Relaxed structures from a DFT study of these cases:
- dicarbonyl(methylcyclopentadienyl)(nitrosyl)molybdenum adsorbed on a full inhibitor layer of acetic acid (bound by AcOH + NH2* → C2H3O2* + NH3; 4.3 per nm²) on amorphous Si3N4 with 4.3 NH2 and 4.3 NH per nm²
- the reaction [C2H3O2]* + Mo(MeCp)(CO)2(NO) → [C2H3O2]Mo(MeCp)(CO)(NO)* + CO (Mo(MeCp)(CO)2(NO) = dicarbonyl(methylcyclopentadienyl)(nitrosyl)molybdenum) at a full inhibitor layer of acetic acid (bound by AcOH + NH2* → C2H3O2* + NH3; 4.3 per nm²) on amorphous Si3N4 with 4.3 NH2 and 4.3 NH per nm²
- the reaction Mo(MeCp)(CO)2(NO) → Mo(MeCp)(CO)(NO)* + CO (Mo(MeCp)(CO)2(NO) = dicarbonyl(methylcyclopentadienyl)(nitrosyl)molybdenum) at a full inhibitor layer of acetic acid (bound by AcOH + NH2* → C2H3O2* + NH3; 4.3 per nm²) on amorphous Si3N4 with 4.3 NH2 and 4.3 NH per nm²
- the reaction N-H* + Mo(MeCp)(CO)2(NO) → N-Mo(CO)2(NO)* + MeCpH (Mo(MeCp)(CO)2(NO) = dicarbonyl(methylcyclopentadienyl)(nitrosyl)molybdenum) at a full inhibitor layer of acetic acid (bound by AcOH + NH2* → C2H3O2* + NH3; 4.3 per nm²) on amorphous Si3N4 with 4.3 NH2 and 4.3 NH per nm²
- dicarbonyl(methylcyclopentadienyl)(nitrosyl)molybdenum adsorbed on a full inhibitor layer of acetic acid (bound by AcOH + NH2* → C2H3O2* + NH3; 4.3 per nm²), less one molecule per cell, on amorphous Si3N4 with 4.3 NH2 and 4.3 NH per nm²
- the reaction [C2H3O2]* + Mo(MeCp)(CO)2(NO) → [C2H3O2]Mo(MeCp)(CO)(NO)* + CO (Mo(MeCp)(CO)2(NO) = dicarbonyl(methylcyclopentadienyl)(nitrosyl)molybdenum) at a full inhibitor layer of acetic acid (bound by AcOH + NH2* → C2H3O2* + NH3; 4.3 per nm²), less one molecule per cell, on amorphous Si3N4 with 4.3 NH2 and 4.3 NH per nm²
- the reaction Mo(MeCp)(CO)2(NO) → Mo(MeCp)(CO)(NO)* + CO (Mo(MeCp)(CO)2(NO) = dicarbonyl(methylcyclopentadienyl)(nitrosyl)molybdenum) at a full inhibitor layer of acetic acid (bound by AcOH + NH2* → C2H3O2* + NH3; 4.3 per nm²), less one molecule per cell, on amorphous Si3N4 with 4.3 NH2 and 4.3 NH per nm²
- the reaction N-H* + Mo(MeCp)(CO)2(NO) → N-Mo(CO)2(NO)* + MeCpH (Mo(MeCp)(CO)2(NO) = dicarbonyl(methylcyclopentadienyl)(nitrosyl)molybdenum) at a full inhibitor layer of acetic acid (bound by AcOH + NH2* → C2H3O2* + NH3; 4.3 per nm²), less one molecule per cell, on amorphous Si3N4 with 4.3 NH2 and 4.3 NH per nm²

They can include metastable forms and reference structures, such as a clean host or a free molecule. Learned potentials proposed many of the starting structures, and made any amorphous part.

A slab (C15H39MoN43O10Si31), relaxed in r2SCAN+rVV10 with the first 39 atoms held:
139
Lattice="10.7284 0 0 0.5929 10.8538 0 0 0 27.5" pbc="T T F"
H 2.188 4.547 6
H 5.754 2.33 6.18
H 10.494 4.261 6.169
H 3.997 7.335 6.398
H 6.981 8.052 6.417
H 3.483 2.948 6.589
H 6.258 10.457 6.727
H 5.228 4.859 6.786
Si 1.007 4.577 6.898
H 1.956 8.568 7.009
H 10.335 1.802 7.178
N 3.734 6.919 7.282
Si 5.192 1.868 7.478
N 3.711 2.662 7.536
N 8.811 6.255 7.483
H 2.967 10.382 7.474
N 5.474 0.144 7.553
H 8.732 0.884 7.605
H 11.187 8.916 7.608
N 0.959 6.191 7.706
Si 7.428 7.49 7.714
N 8.138 0.096 7.828
Si 4.791 5.75 7.882
Si 2.231 7.385 7.867
N 10.335 8.554 8.019
N 1.193 3.546 8.275
Si 10.277 6.88 8.401
N 3.258 10.443 8.433
Si 10.619 2.415 8.501
N 6.178 6.616 8.522
Si 6.697 0.455 8.707
N 6.376 2.136 8.839
Si 2.889 3.427 8.774
Si 9.291 9.658 8.783
Si 8.696 4.95 8.914
N 7.897 8.588 8.904
N 9.094 3.269 8.985
N 3.942 4.813 9.137
N 2.371 7.853 9.543
Si 2.261 0.795 9.618
N 0.539 1.145 9.575
Si 3.483 9.26 9.634
Si 7.491 3.037 9.836
N 9.797 5.961 9.787
N 7.269 4.743 9.878
N 3.09 2.26 9.989
N 4.978 8.63 10.022
Si 6.635 8.916 10.034
Si 6.419 6.196 10.21
N 7.103 10.529 10.344
N 9.643 10.515 10.318
Si 3.932 5.088 10.83
N 3.42 10.558 10.809
Si 10.518 0.268 10.91
Si 1.964 7.066 11.102
N 7.056 7.58 11.074
N 5.011 6.288 11.239
N 2.298 5.335 11.269
Si 10.036 5.739 11.445
N 7.756 2.499 11.469
Si 8.421 10.307 11.513
Si 3.668 2.45 11.61
N 4.659 3.794 11.636
Si 4.692 7.936 11.637
N 0.962 9.68 11.615
N 11.11 7.048 11.747
N 10.51 4.103 11.82
N 3.028 7.992 12.144
N 4.748 1.257 12.189
N 10.478 1.353 12.298
Si 9.402 2.757 12.335
Si 1.435 4.223 12.31
Si 4.378 10.703 12.259
Si 10.644 8.563 12.427
N 8.965 8.846 12.375
Si 6.452 1.733 12.499
N 2.212 2.695 12.536
N 8.711 5.994 12.502
Si 7.943 7.488 12.493
H 4.881 4.1 12.581
N 5.262 9.272 12.602
Si 2.137 9.362 12.848
N 7.311 0.323 12.867
Si 1.294 1.391 13.202
N 2.937 10.833 13.315
H 8.809 5.565 13.416
H 5.7 9.176 13.505
H 7.605 0.094 13.803
O 6.16 2.751 13.821
O 1.338 4.904 13.87
O 7.004 7.563 13.887
N 0.86 8.799 13.874
N 8.943 2.951 13.96
O 3.54 5.262 14.112
H 8.409 3.743 14.284
C 2.41 5.31 14.555
H 0.934 8.144 14.638
H 9.591 2.628 14.665
O 0.786 1.774 14.751
C 6.971 6.752 14.97
C 6.207 2.413 15.102
O 7.804 5.904 15.189
H 8.523 9.227 15.22
H 4.913 6.572 15.294
O 6.61 1.297 15.444
O 2.796 2.368 15.581
H 5.073 4.136 15.563
C 1.61 2.228 15.736
C 5.77 7.019 15.813
C 2.084 5.82 15.927
H 5.585 8.089 15.904
H 10.735 10.564 15.876
C 5.786 3.471 16.045
H 1.013 5.921 16.089
H 2.587 6.774 16.09
C 8.826 9.478 16.229
H 6.67 4.042 16.347
C 9.987 10.211 16.571
H 2.494 5.113 16.653
H 0.198 3.409 16.8
H 5.881 6.556 16.79
H 5.364 3.004 16.934
C 0.843 2.544 16.977
H 0.173 1.724 17.23
Mo 7.544 0.688 17.313
C 8.12 9.158 17.411
H 7.206 8.591 17.485
N 8.147 2.296 17.813
H 1.521 2.756 17.799
C 9.98 10.36 17.995
O 8.626 3.317 18.199
C 5.993 0.844 18.475
C 8.833 9.704 18.532
H 10.739 10.848 18.59
O 5.148 0.844 19.274
C 8.536 9.456 19.973
H 7.462 9.427 20.159
H 8.958 8.498 20.292
H 8.963 10.238 20.601
